Relaxed structures from a DFT study of N on O's site in amorphous In-Ga-Zn oxide (In:Ga:Zn = 1:2:1)

They can include metastable forms and reference structures, such as a clean host or a free molecule. Learned potentials proposed many of the starting structures, and made any amorphous part.

A periodic cell (Ga36In18NO98Zn18, charge +1), relaxed in r2SCAN:
171
Lattice="13.0226 0 0 0 13.0226 0 0 0 13.0226" pbc="T T T"
O 2.559 3.996 0.046
O 5.056 4.583 0.007
N 12.488 8.087 0.002
Ga 3.928 2.728 0.056
Ga 1.47 8.262 0.132
O 10.977 12.87 0.147
Zn 7.08 1.623 0.276
O 0.961 12.115 0.266
O 6.484 9.23 0.423
O 2.156 6.584 0.483
Zn 9.112 6.838 0.582
Ga 6.01 7.452 0.565
Ga 11.023 9.296 0.672
O 10.977 2.998 0.815
O 4.117 11.223 0.876
O 7.3 3.605 0.957
O 6.085 0.051 1.075
Zn 2.274 11.087 1.329
O 8.742 1.304 1.394
O 12.211 7.478 1.393
O 9.475 8.581 1.456
Ga 11.717 5.657 1.558
O 1.645 9.315 1.598
In 12.394 12.183 1.615
O 9.924 5.438 1.676
O 4.565 2.484 1.782
In 5.993 10.848 1.829
In 9.204 3.345 1.99
O 11.763 10.302 1.968
In 5.586 4.473 2.117
O 8.148 11.376 2.08
In 1.801 5.485 2.154
O 5.638 6.65 2.187
Zn 12.513 2.835 2.333
O 12.943 4.717 2.499
Ga 8.367 0.106 2.689
Zn 5.139 0.711 2.682
O 1.458 2.264 2.719
Zn 0.181 8.662 2.678
Ga 8.628 9.648 2.73
O 12.301 0.861 2.939
O 3.381 4.605 3.019
Ga 3.2 2.768 3.075
O 6.865 9.191 3.088
O 1.067 11.914 3.089
O 1.261 7.024 3.396
O 10.766 3.067 3.558
Ga 5.707 7.871 3.632
Ga 1.13 0.712 3.658
O 6.988 0.923 3.723
O 5.312 11.81 3.662
O 8.204 4.045 3.771
O 4.176 8.902 3.774
O 3.608 1.159 3.906
O 9.718 0.055 3.981
O 5.396 3.744 4.082
Ga 10.991 1.363 4.228
O 11.278 6.466 4.312
O 9.623 9.747 4.261
O 12.642 9.138 4.443
Zn 3.953 10.733 4.548
Ga 0.339 10.825 4.507
In 9.865 4.968 4.629
Zn 10.859 8.336 4.61
In 2.462 8.139 4.657
Zn 0.106 5.951 4.751
In 6.997 2.8 4.971
O 5.883 6.69 5.017
Ga 6.365 12.628 4.975
O 2.01 10.209 5.067
Ga 4.923 5.115 5.25
In 9.852 11.503 5.35
O 1.278 0.709 5.486
O 0.664 4.208 5.507
O 12.097 11.76 5.452
O 7.686 11.672 5.754
O 11.635 1.388 5.928
In 3.4 0.804 5.971
O 3.354 5.586 6.04
O 1.133 7.165 5.996
O 5.732 0.953 6.135
O 8.901 6.329 6.076
O 3.909 11.828 6.209
Zn 12.248 3.216 6.322
O 10.442 3.962 6.346
Ga 2.167 4.214 6.507
Ga 12.833 0.062 6.622
O 8.111 2.148 6.565
O 6.069 4.403 6.587
Zn 7.072 6.168 6.564
O 3.675 8.644 6.582
O 3.29 2.766 6.741
O 10.791 8.629 6.774
Zn 12.716 8.137 6.873
In 2.504 10.532 7.152
Ga 10.161 6.83 7.279
Ga 9.443 3.054 7.52
O 11.889 6.371 7.494
Zn 7.158 11.018 7.515
O 10.153 11.592 7.454
Ga 6.974 1.075 7.591
In 2.485 7.091 7.574
O 1.149 12.116 7.585
Zn 4.898 3.348 7.752
Ga 4.981 8.562 7.882
O 1.155 8.924 7.944
O 8.304 9.504 7.922
O 6.366 7.364 8.011
Ga 10.101 9.839 8.014
O 12.52 3.333 8.222
O 1.867 5.155 8.234
O 5.475 10.286 8.269
O 12.139 0.37 8.473
O 7.435 12.63 8.542
O 9.491 1.603 8.7
Ga 10.32 13.004 8.693
O 6.055 2.087 8.795
O 8.984 4.144 8.948
Ga 7.737 8.11 8.931
In 12.78 5.25 8.98
O 9.197 6.948 8.955
O 3.718 7.894 9.097
O 2.73 10.932 9.304
Ga 1.16 12.102 9.415
O 3.996 3.486 9.569
O 10.741 9.394 9.666
In 12.705 2.03 9.753
Ga 4.503 10.906 9.752
Ga 2.552 4.516 9.901
In 0.971 8.992 9.979
Ga 9.486 5.506 10.111
O 0.126 7.11 10.225
Ga 5.449 2.741 10.409
O 11.281 5.276 10.442
O 0.209 10.853 10.378
O 10.114 12.301 10.366
Zn 6.94 12.789 10.373
O 1.125 0.594 10.473
In 8.76 2.643 10.458
O 0.928 3.816 10.482
O 5 12.446 10.581
O 7.839 8.695 10.697
Zn 11.433 11.012 10.718
O 6.846 3.814 10.82
O 3.085 5.969 10.845
Ga 3.827 7.928 10.947
O 5.008 9.504 10.877
Ga 9.665 8.816 11.049
O 10.984 2.302 11.091
O 8.021 1.02 11.573
Ga 12 6.725 11.625
O 2.271 8.781 11.575
O 9.036 4.537 11.697
Ga 6.637 9.741 11.699
O 10.115 7.213 11.807
O 7.367 11.404 11.751
O 5.293 1.903 12.046
Zn 10.886 4.123 12.142
O 10.233 10.194 12.224
Ga 1.346 0.596 12.342
In 9.175 12.273 12.271
Zn 0.751 3.835 12.428
Ga 7.082 4.659 12.422
O 4.614 7.234 12.451
Ga 3.536 5.648 12.598
In 4.63 12.789 12.592
Ga 11.376 1.568 12.766
O 0.179 1.946 12.802
O 12.38 5.247 12.822
O 3.009 1.067 12.862
O 7.373 6.42 12.907

A periodic cell (Ga36In18NO98Zn18, charge +1), relaxed in HSE06:
171
Lattice="13.0226 0 0 0 13.0226 0 0 0 13.0226" pbc="T T T"
Ga 3.928 2.713 0.037
O 5.068 4.596 0.008
N 12.487 8.061 0.018
Ga 1.47 8.235 0.12
O 10.963 12.885 0.143
Zn 7.099 1.628 0.283
O 0.958 12.124 0.262
O 6.464 9.24 0.422
O 2.166 6.565 0.494
Zn 9.114 6.845 0.589
Ga 6.003 7.457 0.567
Ga 11.02 9.288 0.651
O 10.971 3.002 0.803
O 4.13 11.239 0.888
O 7.303 3.621 0.967
O 6.089 0.06 1.073
Zn 2.275 11.068 1.292
O 8.737 1.333 1.433
O 12.237 7.452 1.372
Ga 11.733 5.635 1.522
O 9.474 8.598 1.456
O 1.652 9.3 1.569
In 12.389 12.176 1.592
O 9.944 5.438 1.66
O 4.547 2.483 1.766
In 5.992 10.853 1.844
O 11.766 10.303 1.929
In 9.214 3.361 1.996
In 5.559 4.477 2.098
O 8.123 11.382 2.127
In 1.812 5.524 2.19
O 5.617 6.657 2.185
Zn 12.511 2.835 2.338
O 12.971 4.715 2.455
Ga 8.362 0.116 2.701
Zn 5.155 0.725 2.688
O 1.442 2.219 2.73
Zn 0.179 8.669 2.65
Ga 8.62 9.649 2.74
O 12.277 0.836 2.921
Ga 3.174 2.744 3.047
O 3.365 4.573 3.001
O 6.856 9.181 3.079
O 1.036 11.901 3.087
O 1.268 7.039 3.424
O 10.79 3.066 3.549
Ga 5.691 7.873 3.632
Ga 1.074 0.683 3.665
O 6.987 0.935 3.739
O 5.318 11.811 3.672
O 8.253 4.032 3.793
O 4.164 8.899 3.804
O 3.654 1.195 3.922
O 9.703 0.067 4.001
O 5.439 3.796 4.062
Ga 10.986 1.363 4.217
O 9.618 9.75 4.266
O 11.273 6.461 4.365
O 12.64 9.146 4.406
Ga 0.324 10.825 4.509
Zn 10.871 8.347 4.631
Zn 3.962 10.734 4.573
In 9.88 4.965 4.661
In 2.438 8.172 4.677
Zn 0.107 5.971 4.788
In 7.005 2.818 4.957
O 5.878 6.705 5.022
Ga 6.368 12.636 4.977
O 1.991 10.218 5.085
Ga 4.931 5.127 5.252
In 9.837 11.507 5.342
O 1.287 0.666 5.479
O 0.666 4.22 5.524
O 12.082 11.751 5.456
O 7.681 11.67 5.75
O 11.671 1.387 5.893
In 3.4 0.809 5.957
O 3.359 5.574 6.047
O 1.14 7.186 6.019
O 5.717 0.934 6.144
O 8.905 6.309 6.102
O 3.877 11.837 6.219
Zn 12.249 3.209 6.334
O 10.432 3.926 6.352
Ga 2.166 4.215 6.52
Ga 12.828 0.049 6.618
O 8.071 2.159 6.57
O 6.06 4.406 6.584
Zn 7.064 6.179 6.567
O 3.667 8.658 6.599
O 3.268 2.753 6.757
O 10.799 8.623 6.791
Zn 12.721 8.113 6.949
In 2.49 10.541 7.158
Ga 10.158 6.836 7.292
O 10.139 11.594 7.441
Ga 9.408 3.048 7.519
O 11.878 6.363 7.525
Zn 7.165 11.024 7.519
Ga 6.943 1.078 7.592
In 2.504 7.09 7.574
O 1.112 12.087 7.603
Zn 4.883 3.348 7.751
Ga 4.98 8.573 7.888
O 8.305 9.504 7.929
O 6.368 7.383 8.011
O 1.175 8.916 7.976
Ga 10.094 9.846 8.005
O 12.557 3.336 8.225
O 1.87 5.173 8.239
O 5.478 10.29 8.273
O 12.12 0.399 8.442
O 7.419 12.641 8.542
O 9.475 1.604 8.699
Ga 10.317 13.014 8.67
O 6.033 2.086 8.8
O 8.964 4.133 8.947
Ga 7.737 8.114 8.936
In 12.784 5.241 8.992
O 9.187 6.945 8.962
O 3.736 7.878 9.096
O 2.754 10.957 9.294
Ga 1.183 12.087 9.426
O 4.003 3.514 9.576
In 12.703 2.024 9.737
O 10.731 9.391 9.652
Ga 4.516 10.906 9.756
Ga 2.552 4.528 9.903
In 0.972 8.974 9.995
Ga 9.479 5.492 10.093
O 0.113 7.112 10.229
O 10.15 12.299 10.339
Ga 5.449 2.758 10.408
O 11.27 5.285 10.426
O 0.23 10.835 10.379
Zn 6.942 12.791 10.379
O 1.104 0.586 10.467
In 8.758 2.645 10.458
O 0.931 3.818 10.468
O 5.015 12.424 10.616
O 7.842 8.696 10.698
Zn 11.448 10.988 10.691
O 6.854 3.807 10.837
O 3.084 5.978 10.847
Ga 3.838 7.923 10.943
O 5.021 9.5 10.872
Ga 9.666 8.813 11.039
O 10.996 2.3 11.081
O 8.045 1.022 11.573
Ga 11.99 6.725 11.621
O 2.275 8.762 11.57
O 9.034 4.54 11.68
Ga 6.644 9.745 11.703
O 7.409 11.392 11.735
O 10.124 7.231 11.818
O 5.292 1.906 12.034
Zn 10.879 4.121 12.124
O 10.25 10.191 12.203
In 9.207 12.272 12.212
Ga 1.343 0.599 12.333
Zn 0.762 3.831 12.413
Ga 7.08 4.665 12.433
O 4.616 7.231 12.447
Ga 3.542 5.642 12.591
In 4.637 12.794 12.606
O 3.012 1.053 12.833
Ga 11.38 1.577 12.76
O 0.18 1.944 12.797
O 12.378 5.237 12.792
O 7.371 6.424 12.921
O 2.584 3.981 13.006

A periodic cell (Ga36In18O99Zn18), relaxed in r2SCAN:
171
Lattice="13.0226 0 0 0 13.0226 0 0 0 13.0226" pbc="T T T"
O 11.009 12.93 0.209
Zn 7.083 1.539 0.271
O 6.507 9.2 0.399
O 2.25 6.589 0.46
Ga 6.045 7.423 0.542
O 4.118 11.062 0.649
Zn 9.059 6.872 0.758
O 10.944 2.903 0.917
O 6.008 0.005 1.004
O 7.338 3.571 0.957
Ga 10.857 9.181 1.008
Zn 2.259 11.124 1.127
O 1.511 9.347 1.364
O 8.628 1.227 1.527
O 11.95 7.699 1.483
In 12.532 12.176 1.588
O 4.532 2.473 1.708
O 9.942 5.382 1.679
O 9.262 8.566 1.741
In 5.939 10.84 1.743
O 11.732 10.38 2.036
In 9.147 3.202 2.098
In 5.56 4.458 2.066
In 1.649 5.619 2.155
O 5.671 6.633 2.164
O 8.043 11.36 2.228
Zn 12.475 2.952 2.375
Ga 11.512 6.149 2.358
O 12.804 4.858 2.5
Zn 5.049 0.701 2.63
O 1.425 2.467 2.63
Zn 0.139 8.882 2.646
O 1.456 12.169 2.631
O 3.356 4.712 2.772
Ga 8.225 0.07 2.857
O 12.347 0.868 2.92
Ga 3.188 2.887 3
Ga 8.438 9.676 2.972
O 6.673 9.23 3.153
Ga 1.301 0.781 3.432
O 1.117 7.088 3.469
O 5.108 11.804 3.472
O 10.729 3.042 3.621
Ga 5.553 7.861 3.6
O 4 8.841 3.661
O 6.775 0.821 3.8
O 8.086 3.922 3.823
O 3.49 1.248 3.855
O 5.27 3.719 4.038
O 9.645 0.094 4.086
Zn 3.577 10.83 4.088
Ga 11.048 1.295 4.201
O 11.129 6.399 4.216
O 12.467 8.977 4.465
O 9.457 9.745 4.487
In 9.734 4.826 4.707
In 2.402 8.121 4.732
Zn 10.71 8.322 4.812
O 1.922 10.255 4.942
In 6.829 2.667 5.013
Zn 0.044 6.085 4.978
O 5.817 6.704 5.004
Ga 5.932 12.471 5.083
Ga 4.894 5.107 5.214
O 1.225 0.839 5.277
O 0.621 4.258 5.511
Ga 0.092 10.314 5.475
In 9.717 11.566 5.459
O 12.043 11.792 5.498
O 7.472 11.687 5.747
O 11.616 1.403 5.937
O 3.29 5.58 5.912
O 4.052 11.888 5.881
In 3.241 0.817 5.962
O 8.893 6.318 6.029
O 1.127 7.253 6.146
O 5.636 1.022 6.187
Zn 12.223 3.235 6.29
Ga 12.93 0.142 6.449
O 10.396 3.905 6.383
Ga 2.17 4.173 6.436
O 6.031 4.382 6.544
Zn 7.057 6.146 6.508
O 8.088 2.107 6.593
O 3.574 8.619 6.599
O 3.281 2.752 6.731
O 10.736 8.541 6.92
In 2.639 10.635 7.013
O 11.861 6.198 7.241
O 0.533 9.904 7.249
Ga 10.136 6.739 7.303
Zn 12.758 8.091 7.323
O 1.59 12.553 7.445
Ga 9.495 2.888 7.544
Zn 7.163 10.966 7.523
O 10.113 11.522 7.528
Ga 6.949 1.016 7.588
Zn 4.894 3.285 7.747
In 2.527 6.96 7.665
Ga 5.031 8.524 7.749
O 6.478 7.398 7.914
O 5.392 10.295 8.054
O 12.414 3.336 8.212
O 1.971 4.961 8.18
O 8.305 9.533 8.151
Ga 10.117 9.786 8.161
O 12.299 0.241 8.403
O 7.397 12.586 8.553
O 9.596 1.457 8.719
O 6.106 2.098 8.79
In 12.903 5.279 8.819
Ga 10.461 12.888 8.76
O 0.832 7.434 8.925
O 9.248 4.017 9.009
O 9.186 6.811 8.953
O 3.962 7.671 8.998
Ga 7.78 8.032 9.019
O 2.773 10.564 9.133
Ga 0.855 12.314 9.123
O 4.121 3.533 9.61
Ga 4.526 10.745 9.665
In 12.734 2.117 9.774
O 10.806 9.306 9.79
Ga 2.608 4.462 9.921
In 1.21 9.143 10.024
Ga 9.753 5.412 10.088
O 0.245 10.934 10.125
O 11.522 5.918 10.236
O 1.15 0.676 10.346
Ga 5.585 2.757 10.411
O 0.912 3.883 10.4
O 10.322 12.168 10.424
Zn 6.991 12.72 10.396
O 5.035 12.277 10.51
In 8.977 2.585 10.551
O 5.282 9.342 10.649
O 3.037 5.99 10.813
Ga 4.012 7.823 10.829
O 7.975 8.527 10.816
O 7.047 3.74 10.872
O 11.042 2.194 11.048
Zn 11.617 10.844 10.963
Ga 9.775 8.771 11.205
O 2.65 8.874 11.51
O 8.102 0.96 11.594
O 9.292 4.584 11.695
Ga 6.758 9.681 11.678
O 7.51 11.333 11.728
Ga 12.077 6.778 11.819
O 0.118 8.243 11.8
O 5.321 1.838 11.987
Ga 1.317 0.553 12.21
O 10.32 7.367 12.242
O 4.745 7.122 12.349
In 9.301 12.244 12.277
Zn 0.731 3.868 12.37
Ga 7.096 4.641 12.45
O 10.345 10.123 12.421
Ga 3.575 5.6 12.55
In 4.604 12.707 12.485
Ga 11.435 1.613 12.746
O 0.231 1.963 12.727
O 2.991 0.971 12.788
O 2.636 3.921 12.75
O 12.507 5.285 12.783
Zn 10.743 4.556 12.942
O 7.434 6.383 12.931
Ga 3.913 2.626 12.986
O 5.131 4.554 12.969
Ga 1.637 8.263 12.952
O 0.835 11.998 12.957

A periodic cell (Ga36In18NO98Zn18, net moment 1 μB), relaxed in r2SCAN:
171
Lattice="13.0226 0 0 0 13.0226 0 0 0 13.0226" pbc="T T T"
O 10.999 12.958 0.119
O 0.879 12.148 0.222
Zn 7.051 1.559 0.284
O 6.508 9.197 0.44
O 2.141 6.565 0.494
Ga 6.003 7.421 0.563
Zn 9.021 6.895 0.676
O 4.047 11.127 0.764
O 10.871 2.887 0.87
O 7.314 3.582 0.939
O 6.008 13.012 1.04
Ga 10.869 9.213 1.071
Zn 2.195 11.047 1.181
O 1.466 9.309 1.433
O 8.602 1.231 1.541
O 9.888 5.396 1.625
O 11.926 7.72 1.565
In 12.335 12.228 1.604
O 4.545 2.44 1.716
O 9.255 8.556 1.726
In 5.924 10.836 1.766
In 9.11 3.225 2.093
In 5.54 4.432 2.067
In 1.604 5.553 2.195
O 5.723 6.6 2.192
O 11.606 10.444 2.164
O 8.045 11.363 2.202
Zn 12.411 2.926 2.305
Ga 11.457 6.113 2.33
O 12.741 4.822 2.442
O 1.362 2.353 2.61
Zn 5.024 0.652 2.652
O 3.316 4.617 2.714
Zn 0.261 8.591 2.745
Ga 8.199 0.065 2.861
O 12.258 0.892 2.942
Ga 3.131 2.802 2.941
Ga 8.444 9.687 2.945
O 1.049 11.939 3.054
O 6.688 9.238 3.182
O 5.11 11.737 3.534
Ga 1.143 0.771 3.557
O 10.696 3.071 3.596
O 1.131 6.999 3.574
Ga 5.649 7.815 3.628
O 4.039 8.702 3.735
O 6.75 0.799 3.808
O 3.423 1.164 3.812
O 8.076 3.943 3.831
O 5.284 3.711 4.031
O 9.628 0.084 4.085
Ga 10.968 1.351 4.244
O 11.096 6.454 4.185
Zn 3.74 10.605 4.288
O 12.569 9.151 4.532
O 9.478 9.772 4.453
Ga 0.34 10.856 4.473
In 9.704 4.859 4.749
Zn 10.762 8.394 4.663
In 2.609 7.749 4.874
In 6.818 2.658 4.998
O 5.917 6.686 5.038
O 1.981 10.184 5.067
Ga 5.938 12.46 5.112
Ga 4.941 5.11 5.196
Zn 12.906 6.026 5.211
O 1.208 0.824 5.385
O 0.624 4.228 5.494
In 9.74 11.569 5.47
O 3.259 5.664 5.566
O 12.144 11.711 5.552
O 7.485 11.682 5.76
In 3.271 0.85 5.938
O 11.599 1.336 5.947
O 4.075 11.883 5.958
O 8.912 6.339 6.087
O 5.6 1.024 6.179
O 1.072 7.258 6.21
Zn 12.243 3.168 6.282
O 10.376 3.768 6.312
Ga 2.212 4.324 6.369
Ga 12.895 0.085 6.602
O 8.043 2.068 6.564
O 3.302 2.848 6.616
O 6.011 4.401 6.568
Zn 7.081 6.134 6.595
O 3.607 8.606 6.646
Zn 12.849 8.72 6.581
O 10.862 8.616 6.869
O 11.835 6.055 7.073
In 2.653 10.629 7.09
Ga 10.229 6.821 7.28
Ga 9.429 2.874 7.523
Zn 7.167 10.936 7.522
O 10.15 11.559 7.524
O 1.476 12.447 7.497
Ga 6.92 0.998 7.596
Zn 4.867 3.29 7.741
Ga 5.003 8.47 7.835
O 1.066 9.385 7.928
In 2.166 7.327 7.974
O 6.449 7.35 8.03
O 8.367 9.49 8.024
O 2.067 5.125 8.084
Ga 10.164 9.818 8.141
O 12.461 3.3 8.176
O 5.444 10.231 8.157
O 12.243 0.316 8.463
O 7.33 12.553 8.557
O 9.457 1.448 8.709
In 12.865 5.248 8.741
O 6.076 2.087 8.784
Ga 10.448 12.948 8.78
O 9.1 4.026 8.945
O 9.243 6.877 8.929
Ga 7.814 8.065 8.999
O 3.834 7.846 9.103
O 2.879 11.061 9.213
Ga 1.312 12.202 9.328
O 0.707 7.063 9.459
O 4.069 3.504 9.573
In 12.803 2.058 9.724
Ga 4.609 10.849 9.722
Ga 2.617 4.559 9.826
O 10.862 9.371 9.778
Ga 9.64 5.394 10.033
In 0.781 9.077 10.052
O 11.419 5.715 10.175
O 0.971 3.861 10.328
O 0.287 11.053 10.316
O 1.266 0.682 10.424
Ga 5.526 2.749 10.397
O 10.175 12.168 10.412
Zn 7.032 12.759 10.418
In 8.921 2.593 10.521
O 5.107 12.369 10.591
O 6.976 3.748 10.847
O 3.149 5.977 10.832
O 8.004 8.64 10.772
O 5.186 9.435 10.807
O 11.029 2.19 10.947
Ga 3.895 7.913 10.932
Zn 11.576 11.002 10.947
Ga 9.827 8.796 11.198
O 2.417 8.874 11.467
O 8.088 0.99 11.624
O 9.197 4.562 11.664
Ga 12.019 6.654 11.661
Ga 6.755 9.69 11.716
O 7.477 11.354 11.792
N 12.949 8.245 11.896
O 5.303 1.866 12.006
O 10.25 7.291 12.138
Ga 1.328 0.62 12.297
Zn 0.733 3.9 12.282
In 9.242 12.256 12.321
Ga 7.069 4.647 12.421
O 10.386 10.118 12.45
O 4.577 7.241 12.505
In 4.587 12.733 12.539
Ga 3.518 5.616 12.598
Ga 11.396 1.659 12.651
O 0.189 2.004 12.708
O 12.438 5.228 12.725
O 2.594 3.934 12.829
O 2.997 1.006 12.878
Zn 10.669 4.545 12.891
O 7.372 6.414 12.861
Ga 3.914 2.674 12.997
O 5.098 4.586 12.984
Ga 1.516 8.235 12.983

A periodic cell (Ga36In18NO98Zn18, net moment 1 μB), relaxed in HSE06:
171
Lattice="13.0226 0 0 0 13.0226 0 0 0 13.0226" pbc="T T T"
O 10.977 12.967 0.123
O 0.869 12.162 0.23
Zn 7.067 1.561 0.29
O 6.48 9.209 0.434
O 2.164 6.561 0.504
Ga 5.997 7.427 0.562
Zn 9.025 6.889 0.685
O 4.051 11.151 0.781
O 10.861 2.884 0.873
O 7.31 3.596 0.956
O 6.009 13.017 1.036
Ga 10.854 9.21 1.066
Zn 2.188 11.036 1.151
O 1.46 9.302 1.406
O 8.592 1.258 1.578
O 9.901 5.395 1.63
O 11.907 7.721 1.576
In 12.319 12.217 1.59
O 4.522 2.441 1.697
O 9.24 8.569 1.717
In 5.919 10.844 1.779
In 9.111 3.236 2.107
In 5.503 4.433 2.054
O 11.589 10.447 2.143
In 1.625 5.577 2.211
O 5.688 6.605 2.184
O 8.022 11.369 2.238
Zn 12.402 2.938 2.313
Ga 11.466 6.108 2.339
O 12.768 4.836 2.416
O 1.339 2.303 2.622
Zn 5.045 0.666 2.658
O 3.293 4.579 2.72
Zn 0.261 8.588 2.732
Ga 8.202 0.072 2.874
O 12.226 0.863 2.935
Ga 3.098 2.768 2.911
Ga 8.433 9.688 2.947
O 1.016 11.924 3.057
O 6.682 9.229 3.165
O 5.12 11.736 3.549
Ga 1.069 0.741 3.568
O 10.715 3.069 3.594
O 1.158 7.018 3.572
Ga 5.641 7.815 3.622
O 6.757 0.807 3.822
O 3.479 1.193 3.82
O 4.037 8.702 3.76
O 8.124 3.928 3.861
O 5.34 3.75 4.016
O 9.616 0.09 4.114
Ga 10.96 1.351 4.244
O 11.1 6.441 4.19
Zn 3.752 10.603 4.32
O 9.473 9.771 4.45
O 12.575 9.152 4.527
Ga 0.338 10.856 4.486
Zn 10.771 8.402 4.666
In 9.723 4.857 4.773
In 2.613 7.754 4.889
In 6.829 2.666 4.991
O 5.924 6.695 5.031
O 1.976 10.194 5.084
Ga 5.946 12.466 5.112
Ga 4.955 5.12 5.191
Zn 12.908 6.022 5.238
O 1.236 0.771 5.381
O 0.631 4.23 5.506
In 9.714 11.561 5.467
O 3.268 5.661 5.551
O 12.14 11.7 5.562
O 7.478 11.673 5.762
In 3.291 0.865 5.905
O 11.646 1.339 5.917
O 4.065 11.896 5.97
O 8.922 6.328 6.099
O 5.603 1.022 6.176
O 1.079 7.262 6.213
Zn 12.247 3.168 6.304
O 10.369 3.74 6.316
Ga 2.224 4.328 6.365
Ga 12.896 0.069 6.604
O 8.015 2.087 6.578
O 3.296 2.844 6.619
O 6.003 4.413 6.569
Zn 7.079 6.149 6.592
Zn 12.861 8.728 6.59
O 3.605 8.614 6.654
O 10.867 8.616 6.876
O 11.829 6.051 7.082
In 2.642 10.642 7.095
Ga 10.231 6.828 7.289
Ga 9.402 2.881 7.532
Zn 7.163 10.943 7.534
O 10.135 11.559 7.511
O 1.442 12.417 7.516
Ga 6.897 1.01 7.601
Zn 4.86 3.303 7.744
Ga 4.999 8.478 7.84
O 1.085 9.376 7.939
In 2.173 7.327 7.971
O 6.449 7.366 8.028
O 8.363 9.491 8.03
O 2.078 5.131 8.075
Ga 10.154 9.82 8.134
O 12.476 3.316 8.191
O 5.443 10.233 8.166
O 12.222 0.34 8.446
O 7.315 12.569 8.557
O 9.45 1.455 8.713
In 12.871 5.257 8.742
O 6.052 2.087 8.789
Ga 10.44 12.957 8.759
O 9.235 6.872 8.927
O 9.092 4.023 8.956
Ga 7.814 8.065 9.002
O 3.838 7.832 9.098
O 2.893 11.078 9.209
Ga 1.317 12.189 9.34
O 0.72 7.061 9.442
O 4.084 3.539 9.579
In 12.793 2.056 9.715
Ga 4.611 10.848 9.728
Ga 2.616 4.568 9.818
O 10.834 9.365 9.771
Ga 9.644 5.392 10.029
In 0.817 9.063 10.054
O 11.417 5.737 10.155
O 0.981 3.853 10.314
O 0.301 11.026 10.313
O 1.231 0.671 10.424
Ga 5.532 2.77 10.398
O 10.204 12.165 10.387
Zn 7.025 12.761 10.422
In 8.934 2.599 10.53
O 5.114 12.345 10.626
O 3.138 5.982 10.83
O 7.997 8.631 10.774
O 5.195 9.431 10.797
O 11.033 2.181 10.95
O 6.987 3.746 10.868
Ga 3.908 7.908 10.923
Zn 11.58 10.966 10.912
Ga 9.815 8.791 11.197
O 2.434 8.866 11.464
O 8.106 0.991 11.623
O 9.213 4.562 11.654
Ga 12.003 6.648 11.656
Ga 6.756 9.694 11.715
O 7.515 11.339 11.769
N 12.972 8.217 11.876
O 5.299 1.874 11.995
O 10.252 7.296 12.141
Ga 1.316 0.624 12.294
Zn 0.739 3.897 12.263
In 9.268 12.255 12.263
Ga 7.056 4.65 12.439
O 10.396 10.105 12.436
O 4.593 7.227 12.484
Ga 3.522 5.613 12.584
In 4.587 12.741 12.554
Ga 11.396 1.662 12.657
O 0.184 2.005 12.709
O 12.434 5.22 12.698
O 2.994 1.002 12.84
O 2.604 3.932 12.808
Zn 10.671 4.54 12.9
O 7.37 6.411 12.882
Ga 3.908 2.665 12.978
O 5.099 4.593 12.984
Ga 1.535 8.218 12.972
